Relaxed structures from a DFT study of the Rh vacancy at the intrinsic stacking fault on (111) in Rh (Fm-3m)

They can include metastable forms and reference structures, such as a clean host or a free molecule. Learned potentials proposed many of the starting structures, and made any amorphous part.

A guest at one site (Rh131), relaxed in r2SCAN:
131
Lattice="8.0634 -4.6554 0 0 9.3109 0 0 0 24.1441" pbc="T T T"
Rh 4.032 -2.328 0.001
Rh 6.719 -2.328 0.001
Rh 0 0 -0.001
Rh 2.688 0 -0.001
Rh 5.376 0 0.001
Rh 1.344 2.327 -0.001
Rh 4.032 2.328 0.001
Rh 6.719 2.328 0.001
Rh 0 4.656 0.001
Rh 2.688 4.656 0.001
Rh 5.376 4.655 0.001
Rh 1.344 6.983 0.001
Rh 5.376 -3.103 2.199
Rh 1.344 -0.776 2.197
Rh 4.034 -0.777 2.199
Rh 6.719 -0.776 2.199
Rh 0 1.552 2.197
Rh 2.688 1.552 2.197
Rh 5.375 1.552 2.199
Rh 1.344 3.882 2.199
Rh 4.032 3.879 2.199
Rh 6.717 3.878 2.199
Rh 0 6.207 2.199
Rh 2.687 6.207 2.199
Rh 2.689 -1.55 4.393
Rh 5.381 -1.555 4.406
Rh 1.344 0.776 4.4
Rh 4.031 0.774 4.393
Rh 6.72 0.776 4.395
Rh 0.002 3.104 4.393
Rh 2.686 3.104 4.393
Rh 5.37 3.1 4.406
Rh 8.062 3.105 4.393
Rh 1.344 5.438 4.406
Rh 4.032 5.431 4.395
Rh 6.72 5.429 4.393
Rh 6.72 -2.328 6.597
Rh 0.002 0.001 6.596
Rh 2.686 0.001 6.596
Rh 5.374 0.002 6.598
Rh 8.062 -0.002 6.598
Rh 1.344 2.326 6.596
Rh 4.031 2.327 6.597
Rh 6.722 2.328 6.598
Rh 2.689 4.653 6.598
Rh 5.377 4.657 6.598
Rh 1.344 6.984 6.597
Rh 4.029 6.983 6.598
Rh 5.381 -3.1 8.794
Rh 4.017 -0.767 8.793
Rh 6.72 -0.783 8.794
Rh 1.344 -0.748 8.816
Rh 0.024 1.538 8.816
Rh 2.664 1.538 8.816
Rh 5.37 1.555 8.794
Rh 1.344 3.863 8.793
Rh 4.032 3.873 8.794
Rh 6.734 3.888 8.793
Rh 0.006 6.211 8.794
Rh 2.682 6.211 8.794
Rh 6.762 -3.881 10.969
Rh 2.668 -1.514 10.969
Rh 5.371 -1.549 10.971
Rh 3.989 0.774 10.969
Rh 6.72 0.776 10.969
Rh 0.023 3.067 10.969
Rh 2.665 3.067 10.969
Rh 5.38 3.106 10.971
Rh 1.344 5.427 10.971
Rh 4.032 5.431 10.969
Rh 0.02 7.797 10.969
Rh 1.344 -0.745 13.129
Rh 0.026 1.537 13.129
Rh 2.661 1.537 13.129
Rh 5.383 -3.1 13.164
Rh 4.027 -0.773 13.158
Rh 6.72 -0.784 13.164
Rh 5.369 1.556 13.164
Rh 1.344 3.874 13.158
Rh 4.031 3.872 13.164
Rh 6.724 3.882 13.158
Rh 0.007 6.212 13.164
Rh 2.681 6.212 13.164
Rh 6.722 -3.877 15.349
Rh 2.685 -1.551 15.349
Rh 1.344 0.776 15.329
Rh 4.029 0.778 15.349
Rh -0.001 3.1 15.349
Rh 2.689 3.1 15.349
Rh 0.003 7.76 15.349
Rh 5.374 -1.551 15.352
Rh 6.72 0.776 15.351
Rh 5.377 3.104 15.352
Rh 1.344 5.43 15.352
Rh 4.032 5.431 15.351
Rh 4.03 -2.326 17.543
Rh 6.72 -2.328 17.55
Rh 0.003 0.001 17.546
Rh 2.685 0.001 17.546
Rh 5.373 0.001 17.543
Rh 1.344 2.325 17.546
Rh 4.031 2.327 17.55
Rh 6.721 2.329 17.543
Rh 0.001 4.653 17.543
Rh 2.687 4.653 17.543
Rh 5.378 4.656 17.543
Rh 1.344 6.984 17.55
Rh 5.375 -3.103 19.747
Rh 1.344 -0.776 19.749
Rh 4.031 -0.776 19.745
Rh 6.718 -0.775 19.747
Rh 0 1.552 19.749
Rh 2.688 1.552 19.749
Rh 5.377 1.553 19.747
Rh 1.344 3.879 19.745
Rh 4.033 3.88 19.747
Rh 6.72 3.88 19.745
Rh 0 6.206 19.747
Rh 2.688 6.206 19.747
Rh 6.719 -3.88 21.946
Rh 2.688 -1.552 21.946
Rh 5.374 -1.551 21.946
Rh 1.344 0.776 21.947
Rh 4.032 0.776 21.946
Rh 6.72 0.776 21.945
Rh 0 3.104 21.946
Rh 2.688 3.104 21.946
Rh 5.377 3.104 21.946
Rh 1.344 5.43 21.946
Rh 4.032 5.431 21.945
Rh 0 7.759 21.946

A guest at one site (Rh131), relaxed in r2SCAN:
131
Lattice="8.0634 -4.6554 0 0 9.3109 0 0 0 24.1441" pbc="T T T"
Rh 4.031 -2.327 0.004
Rh 6.72 -2.327 0.004
Rh 2.688 0.001 0.003
Rh 5.377 -0.001 0.003
Rh 1.344 2.327 0.003
Rh 4.031 2.327 0.003
Rh 6.719 2.328 0.004
Rh 0 4.655 0.004
Rh 2.688 4.657 0.003
Rh 5.375 4.655 0.004
Rh 8.062 4.655 0.003
Rh 1.344 6.984 0.004
Rh 5.376 -3.104 2.199
Rh 8.062 -3.105 2.197
Rh 4.034 -0.776 2.197
Rh 6.726 -0.779 2.21
Rh 2.688 1.552 2.202
Rh 5.377 1.55 2.197
Rh 1.345 3.881 2.197
Rh 4.031 3.881 2.197
Rh 6.713 3.876 2.21
Rh 0 6.207 2.199
Rh 2.688 6.214 2.21
Rh 1.342 8.535 2.197
Rh 6.723 -3.877 4.398
Rh 5.371 -1.55 4.398
Rh 2.688 -1.547 4.399
Rh 1.347 0.778 4.395
Rh 4.028 0.778 4.395
Rh 6.716 0.779 4.398
Rh 0.004 3.101 4.399
Rh 2.688 3.1 4.395
Rh 5.371 3.101 4.399
Rh 1.343 5.427 4.398
Rh 4.033 5.427 4.398
Rh 0.004 7.761 4.398
Rh 6.72 -2.323 6.596
Rh 0.011 0.006 6.6
Rh 2.688 0.021 6.616
Rh 5.365 0.006 6.6
Rh 8.06 -0.003 6.596
Rh 1.362 2.317 6.616
Rh 4.014 2.317 6.616
Rh 6.719 2.332 6.596
Rh 2.688 4.643 6.6
Rh 5.379 4.652 6.596
Rh 1.348 6.982 6.596
Rh 4.027 6.982 6.596
Rh 5.376 -3.104 8.779
Rh 6.719 -0.776 8.781
Rh 1.371 -0.73 8.78
Rh 4.005 -0.73 8.78
Rh 0.054 1.552 8.78
Rh 5.322 1.552 8.78
Rh 1.37 3.833 8.78
Rh 4.005 3.833 8.78
Rh 6.72 3.88 8.781
Rh 0 6.207 8.779
Rh 2.688 6.207 8.781
Rh 2.688 -1.548 10.95
Rh 1.376 0.795 10.924
Rh 3.999 0.795 10.924
Rh 0.003 3.102 10.95
Rh 2.688 3.066 10.924
Rh 5.372 3.102 10.95
Rh 5.378 -1.546 10.96
Rh 6.716 0.771 10.96
Rh 8.061 3.109 10.96
Rh 1.35 5.431 10.96
Rh 4.025 5.431 10.96
Rh 6.723 5.426 10.96
Rh 2.688 1.552 13.144
Rh 5.376 -3.104 13.169
Rh 1.344 -0.772 13.16
Rh 4.032 -0.772 13.16
Rh 6.718 -0.775 13.168
Rh 0.003 1.55 13.16
Rh 5.372 1.55 13.16
Rh 1.347 3.878 13.16
Rh 4.028 3.878 13.16
Rh 6.721 3.88 13.168
Rh 0 6.207 13.169
Rh 2.688 6.206 13.168
Rh 6.719 -3.879 15.357
Rh 2.688 -1.551 15.354
Rh 5.375 -1.553 15.357
Rh 1.344 0.776 15.354
Rh 4.032 0.776 15.354
Rh 6.72 0.777 15.357
Rh 0.001 3.103 15.354
Rh 2.688 3.104 15.354
Rh 5.375 3.103 15.354
Rh 1.343 5.431 15.357
Rh 4.033 5.431 15.357
Rh 0.001 7.758 15.357
Rh 4.031 -2.326 17.551
Rh 6.721 -2.328 17.551
Rh 0.001 0.001 17.551
Rh 2.688 0.001 17.551
Rh 5.375 0.001 17.551
Rh 1.345 2.327 17.551
Rh 4.03 2.327 17.551
Rh 6.718 2.328 17.551
Rh 0.001 4.654 17.551
Rh 2.688 4.654 17.551
Rh 5.375 4.654 17.551
Rh 1.345 6.985 17.551
Rh 5.376 -3.104 19.752
Rh 1.344 -0.777 19.751
Rh 4.032 -0.777 19.751
Rh 6.719 -0.776 19.753
Rh -0.001 1.552 19.751
Rh 2.688 1.552 19.753
Rh 5.376 1.552 19.751
Rh 1.343 3.88 19.751
Rh 4.033 3.88 19.751
Rh 6.72 3.88 19.753
Rh 0 6.207 19.752
Rh 2.688 6.207 19.753
Rh 1.344 0.776 21.947
Rh 4.031 0.776 21.947
Rh 2.688 3.103 21.947
Rh 6.72 -3.88 21.951
Rh 2.688 -1.551 21.951
Rh 5.376 -1.552 21.951
Rh 6.719 0.776 21.951
Rh 0 3.103 21.951
Rh 5.375 3.103 21.951
Rh 1.344 5.431 21.951
Rh 4.032 5.431 21.951
Rh 0 7.759 21.951

A guest at one site (Rh131), relaxed in r2SCAN:
131
Lattice="8.0634 -4.6554 0 0 9.3109 0 0 0 24.1441" pbc="T T T"
Rh 4.037 -2.331 0.015
Rh 6.721 -2.327 0.002
Rh 0 0 0.008
Rh 2.688 -0.001 0.002
Rh 5.376 0 0.004
Rh 1.343 2.329 0.002
Rh 4.027 2.325 0.015
Rh 6.718 2.328 0.002
Rh 0 4.661 0.015
Rh 2.688 4.655 0.004
Rh 5.375 4.654 0.002
Rh 1.345 6.984 0.002
Rh 5.38 -3.106 2.204
Rh 1.341 -0.774 2.199
Rh 4.028 -0.772 2.202
Rh 6.718 -0.781 2.202
Rh 0 1.549 2.199
Rh 2.683 1.549 2.204
Rh 5.381 1.553 2.202
Rh 1.346 3.875 2.202
Rh 4.035 3.883 2.202
Rh 6.722 3.881 2.199
Rh 0 6.212 2.204
Rh 2.683 6.208 2.202
Rh 6.74 -3.891 4.419
Rh 5.373 -1.556 4.395
Rh 2.677 -1.545 4.401
Rh 1.323 0.764 4.419
Rh 4.03 0.78 4.395
Rh 6.724 0.775 4.395
Rh 0 3.091 4.401
Rh 2.691 3.1 4.395
Rh 5.387 3.11 4.401
Rh 1.339 5.431 4.395
Rh 4.034 5.436 4.395
Rh 0 7.783 4.419
Rh 6.742 -2.368 6.584
Rh 4.031 -2.327 6.584
Rh 2.642 0 6.584
Rh 5.376 0 6.584
Rh 1.321 2.288 6.584
Rh 4.032 2.328 6.584
Rh 6.743 2.367 6.584
Rh 0 4.655 6.584
Rh 2.688 4.655 6.584
Rh 5.421 4.656 6.584
Rh 1.321 7.023 6.584
Rh 1.32 -0.762 8.74
Rh 0 1.524 8.74
Rh 6.744 3.893 8.74
Rh 5.386 -3.11 8.761
Rh 4.028 -0.78 8.767
Rh 6.725 -0.776 8.767
Rh 2.678 1.546 8.761
Rh 5.373 1.557 8.767
Rh 1.338 3.879 8.767
Rh 4.035 3.875 8.767
Rh 0 6.219 8.761
Rh 2.69 6.212 8.767
Rh 6.721 -3.88 10.959
Rh 5.377 -1.553 10.955
Rh 2.678 -1.546 10.955
Rh 1.342 0.775 10.959
Rh 4.03 0.775 10.955
Rh 6.72 0.778 10.955
Rh 0 3.092 10.955
Rh 2.686 3.102 10.955
Rh 5.386 3.11 10.955
Rh 1.344 5.433 10.955
Rh 4.033 5.431 10.955
Rh 0 7.761 10.959
Rh 5.373 -3.102 13.172
Rh 1.344 -0.776 13.17
Rh 4.03 -0.776 13.164
Rh 6.72 -0.778 13.164
Rh 0 1.552 13.17
Rh 2.69 1.553 13.172
Rh 5.377 1.554 13.164
Rh 1.343 3.878 13.164
Rh 4.034 3.88 13.164
Rh 6.719 3.879 13.17
Rh 0 6.204 13.172
Rh 2.687 6.209 13.164
Rh 6.719 -3.879 15.361
Rh 2.689 -1.552 15.362
Rh 5.377 -1.551 15.36
Rh 1.344 0.776 15.361
Rh 4.031 0.775 15.36
Rh 6.719 0.777 15.36
Rh 0 3.105 15.362
Rh 2.687 3.104 15.36
Rh 5.374 3.103 15.362
Rh 1.345 5.432 15.36
Rh 4.032 5.43 15.36
Rh 0 7.758 15.361
Rh 4.032 -2.328 17.557
Rh 6.72 -2.328 17.555
Rh 0 0 17.556
Rh 2.688 0 17.555
Rh 5.376 0 17.555
Rh 1.344 2.328 17.555
Rh 4.031 2.327 17.557
Rh 6.72 2.328 17.555
Rh 0 4.656 17.557
Rh 2.688 4.655 17.555
Rh 5.376 4.656 17.555
Rh 1.344 6.983 17.555
Rh 5.376 -3.104 19.757
Rh 1.344 -0.776 19.753
Rh 4.032 -0.776 19.757
Rh 6.72 -0.776 19.757
Rh 0 1.552 19.753
Rh 2.688 1.552 19.757
Rh 5.375 1.552 19.757
Rh 1.344 3.88 19.757
Rh 4.032 3.879 19.757
Rh 6.72 3.88 19.753
Rh 0 6.207 19.757
Rh 2.688 6.207 19.757
Rh 6.72 -3.88 21.953
Rh 2.689 -1.552 21.952
Rh 5.376 -1.552 21.954
Rh 1.343 0.776 21.953
Rh 4.031 0.776 21.954
Rh 6.72 0.776 21.954
Rh 0 3.104 21.952
Rh 2.688 3.103 21.954
Rh 5.375 3.103 21.952
Rh 1.344 5.432 21.954
Rh 4.032 5.431 21.954
Rh 0 7.76 21.953

A guest at one site (Rh131), relaxed in r2SCAN:
131
Lattice="8.0634 -4.6554 0 0 9.3109 0 0 0 24.1441" pbc="T T T"
Rh 6.722 -2.323 0.007
Rh 0.011 0.006 0.013
Rh 2.688 0.024 0.031
Rh 5.365 0.006 0.013
Rh 8.061 -0.004 0.007
Rh 1.365 2.316 0.031
Rh 4.011 2.316 0.031
Rh 6.717 2.332 0.007
Rh 2.688 4.643 0.013
Rh 5.378 4.651 0.007
Rh 1.349 6.983 0.007
Rh 4.027 6.983 0.007
Rh 5.376 -3.104 2.192
Rh 6.72 -0.776 2.192
Rh 1.367 -0.735 2.192
Rh 4.008 -0.735 2.192
Rh 0.047 1.552 2.192
Rh 5.328 1.552 2.192
Rh 1.368 3.839 2.192
Rh 4.008 3.839 2.192
Rh 6.719 3.879 2.192
Rh 0 6.207 2.192
Rh 2.688 6.207 2.192
Rh 2.688 -1.539 4.372
Rh 5.379 -1.548 4.378
Rh 1.364 0.788 4.354
Rh 4.011 0.788 4.354
Rh 6.718 0.771 4.378
Rh 0.011 3.097 4.372
Rh 2.688 3.08 4.354
Rh 5.365 3.097 4.372
Rh 8.06 3.107 4.378
Rh 1.349 5.432 4.378
Rh 4.027 5.432 4.378
Rh 6.721 5.426 4.378
Rh 4.034 -2.323 6.574
Rh 6.723 -2.332 6.574
Rh 0.005 0.003 6.573
Rh 2.688 0.002 6.576
Rh 5.37 0.003 6.573
Rh 1.346 2.327 6.576
Rh 4.03 2.327 6.576
Rh 6.716 2.323 6.574
Rh 2.688 4.649 6.573
Rh 0.006 4.655 6.574
Rh 5.37 4.655 6.574
Rh 1.342 6.988 6.574
Rh 5.376 -3.104 8.77
Rh 1.345 -0.777 8.772
Rh 4.031 -0.777 8.772
Rh 6.714 -0.773 8.759
Rh -0.001 1.553 8.772
Rh 2.688 1.552 8.765
Rh 5.376 1.553 8.772
Rh 1.342 3.879 8.772
Rh 4.033 3.879 8.772
Rh 6.725 3.882 8.759
Rh 0 6.207 8.77
Rh 2.688 6.201 8.759
Rh 6.72 -3.879 10.96
Rh 2.688 -1.552 10.96
Rh 5.375 -1.551 10.96
Rh 1.345 0.776 10.961
Rh 4.031 0.776 10.961
Rh 6.719 0.776 10.96
Rh 0 3.104 10.96
Rh 2.688 3.103 10.961
Rh 5.376 3.104 10.96
Rh 1.344 5.431 10.96
Rh 4.032 5.431 10.96
Rh 0.001 7.76 10.96
Rh 5.376 -3.104 13.171
Rh 1.344 -0.776 13.174
Rh 4.032 -0.776 13.174
Rh 6.719 -0.776 13.175
Rh 0 1.552 13.174
Rh 2.688 1.552 13.174
Rh 5.376 1.552 13.174
Rh 1.343 3.88 13.174
Rh 4.032 3.88 13.174
Rh 6.72 3.88 13.175
Rh 0 6.207 13.171
Rh 2.688 6.207 13.175
Rh 6.719 -3.88 15.368
Rh 2.688 -1.552 15.367
Rh 5.376 -1.552 15.368
Rh 1.344 0.776 15.364
Rh 4.031 0.776 15.364
Rh 6.72 0.776 15.368
Rh 0 3.104 15.367
Rh 2.688 3.103 15.364
Rh 5.376 3.104 15.367
Rh 1.344 5.432 15.368
Rh 4.032 5.432 15.368
Rh 0 7.759 15.368
Rh 4.032 -2.327 17.563
Rh 6.72 -2.328 17.563
Rh 0 0 17.561
Rh 2.688 0 17.561
Rh 5.376 0 17.561
Rh 1.344 2.328 17.561
Rh 4.032 2.328 17.561
Rh 6.719 2.327 17.563
Rh 0.001 4.655 17.563
Rh 2.688 4.656 17.561
Rh 5.375 4.655 17.563
Rh 1.344 6.984 17.563
Rh 5.376 -3.104 19.76
Rh 1.342 -0.776 19.758
Rh 4.033 -0.776 19.758
Rh 6.725 -0.779 19.771
Rh -0.001 1.55 19.758
Rh 2.688 1.552 19.764
Rh 5.376 1.55 19.758
Rh 1.345 3.881 19.758
Rh 4.031 3.881 19.758
Rh 6.714 3.877 19.771
Rh 0 6.207 19.76
Rh 2.688 6.213 19.771
Rh 6.723 -3.876 21.958
Rh 5.371 -1.55 21.958
Rh 2.688 -1.547 21.96
Rh 1.347 0.778 21.957
Rh 4.029 0.778 21.957
Rh 6.716 0.779 21.958
Rh 0.004 3.101 21.96
Rh 2.688 3.1 21.957
Rh 5.372 3.101 21.96
Rh 1.343 5.426 21.958
Rh 4.033 5.426 21.958
Rh 0.005 7.76 21.958

A guest at one site (Rh131), relaxed in r2SCAN:
131
Lattice="8.0634 -4.6554 0 0 9.3109 0 0 0 24.1441" pbc="T T T"
Rh 6.743 -2.368 -0.002
Rh 4.032 -2.328 -0.002
Rh 2.641 0 -0.002
Rh 5.376 0 -0.002
Rh 1.321 2.287 -0.002
Rh 4.032 2.328 -0.002
Rh 6.743 2.368 -0.002
Rh 0 4.655 -0.002
Rh 2.688 4.655 -0.002
Rh 5.422 4.655 -0.002
Rh 1.321 7.024 -0.002
Rh 5.387 -3.11 2.178
Rh 1.322 -0.763 2.16
Rh 4.029 -0.78 2.184
Rh 6.724 -0.776 2.184
Rh 0 1.526 2.16
Rh 2.677 1.546 2.178
Rh 5.373 1.556 2.184
Rh 1.339 3.88 2.184
Rh 4.034 3.875 2.184
Rh 6.742 3.892 2.16
Rh 0 6.22 2.178
Rh 2.69 6.212 2.184
Rh 6.722 -3.881 4.379
Rh 5.381 -1.553 4.377
Rh 2.685 -1.55 4.375
Rh 1.342 0.775 4.379
Rh 4.028 0.772 4.377
Rh 6.718 0.781 4.377
Rh 0 3.1 4.375
Rh 2.683 3.102 4.377
Rh 5.379 3.106 4.375
Rh 1.345 5.436 4.377
Rh 4.035 5.428 4.377
Rh 0 7.762 4.379
Rh 4.026 -2.325 6.567
Rh 6.718 -2.328 6.58
Rh 0 0 6.574
Rh 2.688 0.001 6.58
Rh 5.376 0 6.578
Rh 1.345 2.327 6.58
Rh 4.037 2.331 6.567
Rh 6.721 2.327 6.58
Rh 0 4.649 6.567
Rh 2.688 4.655 6.578
Rh 5.375 4.657 6.58
Rh 1.343 6.982 6.58
Rh 5.374 -3.102 8.771
Rh 1.343 -0.776 8.772
Rh 4.031 -0.776 8.77
Rh 6.72 -0.776 8.77
Rh 0 1.551 8.772
Rh 2.69 1.553 8.771
Rh 5.376 1.552 8.77
Rh 1.344 3.879 8.77
Rh 4.032 3.88 8.77
Rh 6.72 3.88 8.772
Rh 0 6.205 8.771
Rh 2.687 6.208 8.77
Rh 6.719 -3.879 10.966
Rh 2.688 -1.552 10.963
Rh 5.375 -1.552 10.963
Rh 1.344 0.776 10.966
Rh 4.032 0.776 10.963
Rh 6.72 0.776 10.963
Rh 0 3.104 10.963
Rh 2.688 3.104 10.963
Rh 5.376 3.104 10.963
Rh 1.344 5.431 10.963
Rh 4.032 5.432 10.963
Rh 0 7.759 10.966
Rh 5.376 -3.104 13.178
Rh 1.344 -0.776 13.175
Rh 4.032 -0.776 13.178
Rh 6.72 -0.776 13.178
Rh 0 1.552 13.175
Rh 2.688 1.552 13.178
Rh 5.375 1.552 13.178
Rh 1.344 3.88 13.178
Rh 4.032 3.879 13.178
Rh 6.719 3.879 13.175
Rh 0 6.207 13.178
Rh 2.688 6.207 13.178
Rh 6.72 -3.88 15.369
Rh 2.69 -1.553 15.37
Rh 5.376 -1.552 15.371
Rh 1.343 0.776 15.369
Rh 4.031 0.776 15.371
Rh 6.72 0.776 15.371
Rh 0 3.106 15.37
Rh 2.687 3.103 15.371
Rh 5.374 3.102 15.37
Rh 1.344 5.432 15.371
Rh 4.032 5.431 15.371
Rh 0 7.76 15.369
Rh 4.037 -2.331 17.574
Rh 6.721 -2.327 17.561
Rh 0 0 17.566
Rh 2.688 -0.001 17.561
Rh 5.376 0 17.563
Rh 1.343 2.329 17.561
Rh 4.026 2.325 17.574
Rh 6.718 2.328 17.561
Rh 0 4.662 17.574
Rh 2.688 4.655 17.563
Rh 5.375 4.654 17.561
Rh 1.345 6.984 17.561
Rh 5.379 -3.106 19.765
Rh 1.342 -0.775 19.761
Rh 4.028 -0.772 19.764
Rh 6.718 -0.781 19.764
Rh 0 1.549 19.761
Rh 2.685 1.55 19.765
Rh 5.381 1.553 19.764
Rh 1.345 3.875 19.764
Rh 4.035 3.883 19.764
Rh 6.722 3.881 19.761
Rh 0 6.211 19.765
Rh 2.683 6.209 19.764
Rh 6.742 -3.892 21.981
Rh 5.373 -1.556 21.957
Rh 2.677 -1.546 21.963
Rh 1.322 0.763 21.981
Rh 4.029 0.78 21.957
Rh 6.724 0.776 21.957
Rh 0 3.091 21.963
Rh 2.69 3.099 21.957
Rh 5.387 3.11 21.963
Rh 1.339 5.431 21.957
Rh 4.034 5.436 21.957
Rh 0 7.784 21.981
